Relaxed surfaces of Hg2PdPt (Cmcm)

Miller indices refer to the conventional cell with roughly a = 3.8 Å, b = 18.4 Å, c = 4.2 Å. A slab's termination, or an adsorbate's site, needn't be the most stable one. Unless it was free, the lattice is the bulk crystal's, which may come from another functional.

A (010) slab (8 Hg, 4 Pd and 4 Pt atoms), relaxed in r2SCAN:
16
Lattice="3.7427 0 0 0 4.1402 0 0 0 30.9067" pbc="T T F"
Hg 0 3.105 7.1
Pt 1.871 1.035 7.583
Hg 0 1.035 9.626
Pd 1.871 3.105 9.615
Pd 1.871 1.035 11.839
Hg 0 3.105 11.809
Pt 1.871 3.105 13.886
Hg 0 1.035 14.282
Hg 1.871 3.105 16.625
Pt 0 1.035 17.021
Hg 1.871 1.035 19.098
Pd 0 3.105 19.067
Pd 0 1.035 21.292
Hg 1.871 3.105 21.281
Pt 0 3.105 23.324
Hg 1.871 1.035 23.806

A (131) slab (20 Hg, 10 Pd and 10 Pt atoms), relaxed in r2SCAN:
40
Lattice="5.5811 0 0 -1.8164 10.3552 0 0 0 25.7163" pbc="T T F"
Hg 0.069 3.473 7.485
Hg 1.712 0.792 7.664
Hg 3.218 6.104 7.699
Hg 1.625 8.659 7.734
Pd 2.817 3.341 7.865
Pd 4.544 0.851 8.001
Pt -1.178 8.624 8.22
Pt 0.394 6.294 8.43
Pt 4.477 4.42 9.858
Hg 3.231 1.932 10.22
Pd 0.456 2.017 10.196
Hg 1.681 4.647 10.206
Pd 0.18 9.798 10.449
Hg 2.974 9.767 10.385
Hg -1.132 7.069 10.695
Pt 1.673 7.346 10.796
Pt 2.014 3.124 12.438
Hg 4.795 3.468 12.527
Hg 0.751 0.677 12.694
Pd 3.575 0.733 12.784
Pd 3.261 8.506 12.933
Hg 0.504 8.561 13.022
Hg 2.041 5.77 13.189
Pt -0.759 6.115 13.278
Pt 5.163 1.893 14.92
Hg 2.387 2.169 15.022
Pd -0.741 9.795 15.267
Hg 2.045 9.827 15.331
Hg -0.426 4.591 15.51
Pd 0.799 7.222 15.52
Hg 3.605 7.306 15.496
Pt 2.359 4.819 15.858
Pt 0.861 2.945 17.286
Pt 2.433 0.614 17.496
Pd 2.292 8.388 17.715
Pd 4.019 5.898 17.852
Hg 5.211 0.579 17.983
Hg 3.618 3.135 18.017
Hg -0.457 8.447 18.053
Hg 1.186 5.766 18.231

A (151) slab (20 Hg, 10 Pd and 10 Pt atoms), relaxed in r2SCAN:
40
Lattice="5.5811 0 0 0.6935 11.7501 0 0 0 25.3134" pbc="T T F"
Hg 4.543 10.802 7.169
Pd 1.664 10.818 7.547
Hg 1.486 1.674 7.79
Hg 5.417 3.949 8.467
Pt 4.157 1.566 8.711
Hg 3.812 6.362 8.832
Pt 2.621 3.873 9.023
Hg 2.143 8.712 9.226
Pd 1.019 6.267 9.259
Pd 4.955 8.856 9.44
Pt 3.365 11.187 9.682
Hg 6.176 11.374 10.071
Hg 2.626 1.831 11.088
Pt 5.424 2.08 11.271
Hg 1.187 4.503 11.388
Pd 3.963 4.528 11.46
Hg 5.196 7.021 11.576
Pd 2.457 7.082 11.711
Pt 0.946 9.421 11.874
Hg 3.704 9.768 12.052
Hg 0.192 0.073 13.261
Pt 2.95 0.42 13.439
Pd 1.44 2.759 13.602
Hg 4.282 2.819 13.737
Hg 2.709 5.338 13.926
Pd 5.515 5.313 13.853
Pt 4.054 7.761 14.042
Hg 1.27 8.01 14.226
Hg 3.995 10.216 15.242
Pt 1.225 10.403 15.632
Pd 4.523 0.984 15.873
Hg 1.754 1.129 16.087
Pd 2.878 3.574 16.054
Pt 1.276 5.968 16.29
Hg 5.666 3.479 16.482
Pt 5.32 8.274 16.602
Hg 4.06 5.891 16.846
Hg 2.411 8.167 17.524
Pd 2.926 10.773 17.766
Hg 5.628 10.789 18.145
